Relaxed structures: Ru(0001) on CuAlO2(01−12) (delafossite structure)

The metal film is strained to fit the substrate, and the learned potential PET-MAD placed it. DFT then relaxed the substrate's upper half and the film's two nearest planes, with the rest of the film rigid.

The substrate's slab alone (24 Al, 24 Cu and 48 O atoms), relaxed in r2SCAN+rVV10:
96
Lattice="5.6711 5.8723 0 -11.3422 5.8723 0 0 0 27.5306" pbc="T T F"
O -5.672 3.139 5.5
O -2.836 3.139 5.5
O -0.001 3.139 5.5
O 2.835 3.139 5.5
O -5.672 9.011 5.5
O -2.836 9.011 5.5
Cu 0 1.36 6.016
Cu -8.507 7.232 6.016
Cu -5.671 7.232 6.016
Cu -2.836 7.232 6.016
Cu 0 7.232 6.016
Cu 2.835 7.232 6.016
Al -7.089 4.103 6.074
Al -4.254 4.103 6.074
Al -1.418 4.103 6.074
Al 1.417 4.103 6.074
Al -7.089 9.975 6.074
Al -4.254 9.975 6.074
O -8.507 5.404 6.424
O -5.671 5.404 6.424
O -2.836 5.404 6.424
O 0 5.404 6.424
O 2.835 5.404 6.424
O -5.671 11.276 6.424
O -7.089 3.844 7.895
O -4.254 3.844 7.895
O -1.418 3.844 7.895
O 1.418 3.844 7.895
O -7.089 9.716 7.895
O -4.254 9.716 7.895
Al -8.507 5.018 8.34
Al -5.671 5.018 8.34
Al -2.836 5.018 8.34
Al 0 5.018 8.34
Al 2.835 5.018 8.34
Al -5.671 10.89 8.34
Cu -1.418 2.053 8.383
Cu 1.418 2.053 8.383
Cu -7.089 7.926 8.383
Cu -4.253 7.926 8.383
Cu -1.418 7.926 8.383
Cu 1.418 7.926 8.383
O -9.924 6.143 8.871
O -7.089 6.143 8.871
O -4.253 6.143 8.871
O -1.418 6.143 8.871
O 1.418 6.143 8.871
O 4.253 6.143 8.871
O -8.507 4.543 10.214
O -5.671 4.543 10.214
O -2.836 4.543 10.214
O 0 4.543 10.214
O 2.835 4.543 10.214
O -5.671 10.415 10.214
Cu -2.836 2.759 10.692
Cu 0 2.759 10.692
Al -9.925 5.667 10.732
Al -7.089 5.667 10.732
Al -4.254 5.667 10.732
Al -1.418 5.667 10.732
Al 1.417 5.667 10.732
Al 4.253 5.667 10.732
Cu -8.507 8.632 10.692
Cu -5.671 8.632 10.692
Cu -2.836 8.632 10.692
Cu 0 8.632 10.692
O 0 0.969 11.175
O -8.507 6.841 11.175
O -5.671 6.842 11.175
O -2.836 6.841 11.175
O 0 6.842 11.175
O 2.835 6.842 11.175
O -9.925 5.286 12.652
O -7.089 5.286 12.652
O -4.254 5.286 12.652
O -1.418 5.286 12.652
O 1.417 5.286 12.652
O 4.253 5.286 12.652
Al 0 0.713 12.998
Al -8.507 6.585 12.998
Al -5.671 6.585 12.998
Al -2.836 6.585 12.998
Al 0 6.585 12.998
Al 2.835 6.585 12.998
Cu -4.254 3.457 13.057
Cu -1.418 3.457 13.057
Cu 1.418 3.457 13.057
Cu -7.089 9.329 13.057
Cu -4.254 9.329 13.057
Cu -1.418 9.329 13.057
O -1.418 1.678 13.571
O 1.418 1.678 13.571
O -7.089 7.55 13.571
O -4.254 7.55 13.571
O -1.418 7.55 13.571
O 1.418 7.55 13.571

The strained film alone (60 Ru atoms), relaxed in r2SCAN+rVV10:
60
Lattice="5.6711 5.8723 0 -11.3422 5.8723 0 0 0 27.5306" pbc="T T F"
Ru -0.116 1.2 16.022
Ru -2.762 1.983 16.022
Ru 1.775 3.158 16.022
Ru -0.872 3.941 16.022
Ru -3.518 4.724 16.022
Ru 3.665 5.115 16.022
Ru -6.165 5.507 16.022
Ru 1.018 5.898 16.022
Ru -8.812 6.29 16.022
Ru -1.628 6.681 16.022
Ru -4.275 7.464 16.022
Ru -6.921 8.247 16.022
Ru 0.262 8.639 16.022
Ru -2.384 9.421 16.022
Ru -5.031 10.205 16.022
Ru 1.426 1.589 18.033
Ru -1.221 2.372 18.033
Ru -3.867 3.155 18.033
Ru 3.316 3.546 18.033
Ru -6.514 3.938 18.033
Ru 0.67 4.329 18.033
Ru -1.977 5.112 18.033
Ru 5.206 5.504 18.033
Ru -4.623 5.895 18.033
Ru 2.56 6.287 18.033
Ru -7.27 6.678 18.033
Ru -0.087 7.07 18.033
Ru -2.733 7.853 18.033
Ru -5.38 8.636 18.033
Ru -3.489 10.593 18.033
Ru -0.112 1.202 20.116
Ru -2.758 1.985 20.116
Ru 1.778 3.159 20.116
Ru -0.868 3.942 20.116
Ru -3.515 4.725 20.116
Ru 3.669 5.117 20.116
Ru -6.161 5.508 20.116
Ru 1.022 5.9 20.116
Ru -8.808 6.291 20.116
Ru -1.624 6.683 20.116
Ru -4.271 7.465 20.116
Ru -6.917 8.248 20.116
Ru 0.266 8.64 20.116
Ru -2.38 9.423 20.116
Ru -5.027 10.206 20.116
Ru 1.4 1.593 22.244
Ru -1.246 2.376 22.244
Ru -3.893 3.159 22.244
Ru 3.291 3.551 22.244
Ru -6.539 3.942 22.244
Ru 0.644 4.334 22.244
Ru -2.002 5.117 22.244
Ru 5.181 5.508 22.244
Ru -4.649 5.9 22.244
Ru 2.535 6.291 22.244
Ru -7.295 6.683 22.244
Ru -0.112 7.074 22.244
Ru -2.759 7.857 22.244
Ru -5.405 8.64 22.244
Ru -3.515 10.598 22.244
